Relaxed surfaces of ZrLu2O5 (P-1)

Miller indices refer to the conventional cell with roughly a = 6.3 Å, b = 8.2 Å, c = 9.0 Å, alpha = 111.4°, beta = 90.0°, gamma = 105.0°. A slab's termination, or an adsorbate's site, needn't be the most stable one. Unless it was free, the lattice is the bulk crystal's, which may come from another functional.

A (-121) slab (32 Lu, 80 O and 16 Zr atoms), relaxed in r2SCAN:
128
Lattice="11.0032 0 0 -3.745 12.7788 0 0 0 26.0879" pbc="T T F"
O 6.495 12.18 7.612
O 4.541 2.503 7.713
O 8.165 8.969 7.732
O 2.584 12.006 7.944
O -1.127 12.511 7.94
O 4.249 9.222 8.001
O 1.036 2.348 8.09
O 6.644 5.863 8.077
O 0.986 9.175 8.072
O -1.287 6.012 8.292
Zr -2.911 11.017 8.359
Lu 6.246 1.3 8.504
Lu 6.114 8.048 8.529
Lu -0.936 8.21 8.502
Lu 4.622 11.342 8.483
Zr 2.907 1.704 8.63
Lu 4.825 4.64 8.721
Zr 2.678 8.142 8.718
Lu 0.615 11.32 8.682
Lu 0.668 4.454 8.768
Lu 10.349 1.243 8.859
Zr 8.209 4.865 8.856
O 4.169 6.742 8.905
O 9.672 3.427 9.079
O 2.83 3.936 9.175
O 8.252 0.725 9.337
O 1.239 6.62 9.263
O 6.486 10.103 9.32
O 6.56 3.374 9.434
O -1.258 10.275 9.474
O 4.623 0.629 9.602
O -3.202 12.413 9.886
O -0.968 7.872 10.6
O 6.347 7.725 10.717
O 2.759 8.48 10.669
O 4.362 11.059 10.655
O 2.424 1.718 10.838
O 0.743 4.477 10.869
O 8.041 5.105 10.86
O 1.077 10.878 10.87
O 4.779 4.951 10.953
O 10.389 1.693 11.106
Zr 0.772 6.718 11.3
Lu 2.832 3.882 11.387
Lu 6.271 9.968 11.404
Lu 8.484 0.454 11.542
Zr 0.956 0.463 11.642
Zr 6.365 3.719 11.569
Lu 9.805 3.725 11.565
Lu 4.36 7.085 11.552
Lu -0.791 9.913 11.621
Lu 4.429 0.269 11.69
Lu 8.299 7.142 11.662
Zr 2.856 10.336 11.777
O 7.928 2.542 12.021
O 4.838 2.453 12.211
O -1.202 12.04 12.176
O 2.783 12.45 12.183
O 2.484 6.074 12.29
O 8.188 9.281 12.336
O -0.799 5.916 12.351
O 6.45 11.942 12.357
O 4.573 9.165 12.523
O 0.716 8.41 12.596
O 6.542 4.368 13.492
O 2.685 3.614 13.564
O 0.809 0.836 13.731
O 8.057 6.863 13.737
O -0.93 3.498 13.751
O 4.774 6.705 13.798
O 4.475 0.329 13.905
O 8.46 0.739 13.911
O 2.42 10.326 13.877
O -0.67 10.237 14.067
Zr 4.402 2.443 14.311
Lu -1.041 5.637 14.426
Zr 6.302 12.316 14.446
Lu 2.829 12.51 14.398
Lu 8.049 2.866 14.467
Lu 2.898 5.694 14.536
Lu -2.547 9.054 14.523
Zr 0.893 9.06 14.519
Lu -1.226 12.325 14.546
Lu 0.987 2.81 14.684
Lu 4.426 8.897 14.701
Zr 6.486 6.061 14.788
O -3.131 11.086 14.982
O 2.479 7.828 15.135
O 6.181 1.901 15.218
O -0.783 7.674 15.228
O 6.515 8.301 15.219
O 4.834 11.061 15.25
O 2.896 1.72 15.433
O 4.499 4.299 15.419
O 0.911 5.054 15.37
O 8.226 4.907 15.488
O 10.46 0.366 16.202
O 2.635 12.15 16.485
O 8.516 2.503 16.613
O 0.698 9.405 16.654
O 0.772 2.676 16.768
O 6.019 6.159 16.825
O -0.994 12.054 16.751
O 4.428 8.843 16.912
O -2.413 9.352 17.009
O 3.089 6.037 17.183
Zr -0.951 7.914 17.232
Lu -3.091 11.536 17.229
Lu 6.59 8.325 17.32
Lu 6.643 1.459 17.406
Zr 4.58 4.636 17.37
Lu 2.433 8.139 17.367
Zr 4.352 11.075 17.458
Lu 2.636 1.436 17.605
Lu 8.194 4.569 17.586
Lu 1.144 4.731 17.559
Lu 1.012 11.478 17.584
Zr 10.17 1.762 17.729
O 8.545 6.767 17.795
O 6.272 3.604 18.016
O 0.614 6.916 18.011
O 6.223 10.431 17.998
O 8.386 0.268 18.148
O 4.674 0.772 18.144
O 3.009 3.557 18.087
O -0.907 3.81 18.355
O 2.718 10.276 18.375
O 0.764 0.599 18.476

A (13-2) slab (40 Lu, 100 O and 20 Zr atoms), relaxed in r2SCAN:
160
Lattice="12.5007 0 0 -4.3483 14.9837 0 0 0 28.3431" pbc="T T F"
O 4.969 2.653 7.909
O 7.835 1.231 8.244
Lu 4.102 4.557 8.503
Zr 6.792 2.863 8.869
O 0.501 14.48 8.988
O -2.843 12.465 9.298
Lu 9.712 1.576 9.434
O 2.92 3.185 9.423
O 5.944 4.702 9.411
O 3.285 12.522 9.408
Lu 2.606 14.529 9.417
Zr 3.941 1.396 9.535
O 6.52 10.772 9.502
O 11.815 1.374 9.563
O 3.546 9.01 9.748
Lu -0.77 12.894 9.74
O 8.577 3.397 9.759
O 0.297 10.993 9.848
Lu -3.885 14.615 9.856
O -1.827 14.972 9.988
O 6.619 7.65 10.126
O 9.699 9.509 10.141
O 3.526 5.784 10.195
O 0.615 7.194 10.177
Zr 8.461 11.127 10.236
O 4.671 14.751 10.219
O 5.887 1.777 10.259
Lu 5.299 12.608 10.314
Lu 2.434 10.838 10.434
Lu -0.568 9.124 10.64
Zr 5.522 9.265 10.557
O 7.395 13.06 10.611
Zr 2.54 7.549 10.883
O 0.671 4.002 11.157
Lu 8.586 7.863 11.191
Lu 5.706 5.963 11.273
Lu 2.763 4.058 11.474
O 4.599 10.952 11.468
O 3.502 1.835 11.557
O 9.914 1.77 11.605
O -1.676 7.372 11.564
O 2.383 14.622 11.626
Lu -0.514 2.311 11.71
Zr -0.222 5.815 11.66
O 1.607 9.154 11.75
O 7.292 9.585 11.831
O 0.499 0.247 11.928
Lu 8.803 3.913 11.877
O 7.823 5.865 11.882
O -0.609 13.143 11.903
O 4.485 7.819 11.963
O 10.849 4.29 12.124
O 9.1 11.638 12.13
Zr 8.636 0.288 12.319
O 4.837 4.147 12.275
Lu 5.507 2.071 12.445
O 1.739 6.235 12.394
O 2.194 11.753 12.403
O 5.405 13.546 12.425
Lu 2.641 0.072 12.518
O -0.81 9.936 12.65
O 7.616 2.215 12.715
Lu 7.729 13.325 12.793
Zr 1.311 13.475 12.99
Zr -1.699 11.715 13.3
O 8.862 8.064 13.372
Lu 4.344 11.884 13.438
O 4.768 0.266 13.534
O -0.665 6.122 13.704
Lu -1.545 8.165 13.74
Lu 1.346 10.127 13.723
O 2.563 3.946 13.769
O 5.718 6.029 13.765
O 6.705 11.618 13.802
Zr 7.798 9.886 13.897
O -2.575 13.444 13.881
O -0.398 2.407 13.999
O 8.806 4.468 14.118
O 3.037 13.715 14.063
Lu 7.73 6.401 14.184
Lu 4.564 8.06 14.159
O 3.488 9.994 14.225
O 9.257 0.747 14.281
O 0.191 12.054 14.344
Zr 4.496 4.575 14.446
O 2.369 1.017 14.462
O 5.59 2.843 14.541
Lu 10.948 4.334 14.62
Lu 1.339 6.296 14.603
O 0.459 8.339 14.639
O 6.577 8.432 14.578
O -2.77 10.515 14.574
O 7.526 14.195 14.809
Lu 7.95 2.577 14.905
Zr 1.493 2.746 15.043
O 3.433 6.398 14.971
Zr 10.983 0.986 15.353
Lu 4.565 1.136 15.55
O 4.678 12.246 15.628
O 0.604 4.525 15.694
Lu -2.848 14.389 15.825
O 6.889 0.915 15.918
O 10.1 2.708 15.94
O -1.946 8.226 15.949
Lu 6.788 12.39 15.898
Zr 3.658 14.174 16.024
O 7.457 10.314 16.068
O 3.194 2.823 16.213
O 1.445 10.171 16.219
O 0.403 1.318 16.44
O 7.81 6.642 16.38
O -0.706 14.214 16.415
O 5.002 4.876 16.512
O 4.471 8.597 16.461
Lu 3.491 10.549 16.467
O 10.687 5.307 16.593
Lu 0.307 12.15 16.633
Zr 0.015 8.646 16.683
O 2.38 12.691 16.738
O 5.563 14.823 16.717
O 1.469 7.089 16.779
O 8.792 12.626 16.786
O 7.695 3.51 16.875
Lu -2.969 10.404 16.87
Lu 6.588 8.498 17.07
Lu 3.708 6.598 17.152
O -0.877 10.459 17.186
Zr 9.754 6.912 17.46
O 4.9 1.402 17.732
Lu 0.362 5.338 17.703
Zr 6.773 5.196 17.786
Lu 9.861 3.623 17.909
Lu 6.996 1.853 18.029
Zr 3.833 3.334 18.107
O 8.769 8.677 18.148
O 6.407 12.684 18.084
O 3.275 14.694 18.124
O 2.595 4.952 18.203
O 5.675 6.811 18.217
O -0.821 7.267 18.166
O -2.727 14.472 18.355
O -0.503 3.468 18.495
Lu -0.669 14.83 18.487
Lu 0.563 1.567 18.603
O 8.748 5.451 18.595
O 3.717 11.064 18.585
O 5.775 3.689 18.841
O 0.48 13.087 18.78
Zr 8.354 13.065 18.808
O 9.009 1.939 18.935
O 6.35 9.759 18.933
O -3.126 11.276 18.92
Lu 2.582 12.886 18.909
Lu 5.34 14.916 18.926
O 2.636 1.996 19.045
O 7.445 14.965 19.355
Zr 5.503 11.598 19.474
Lu 8.193 9.904 19.84
O 4.459 13.23 20.099
O 7.325 11.808 20.434
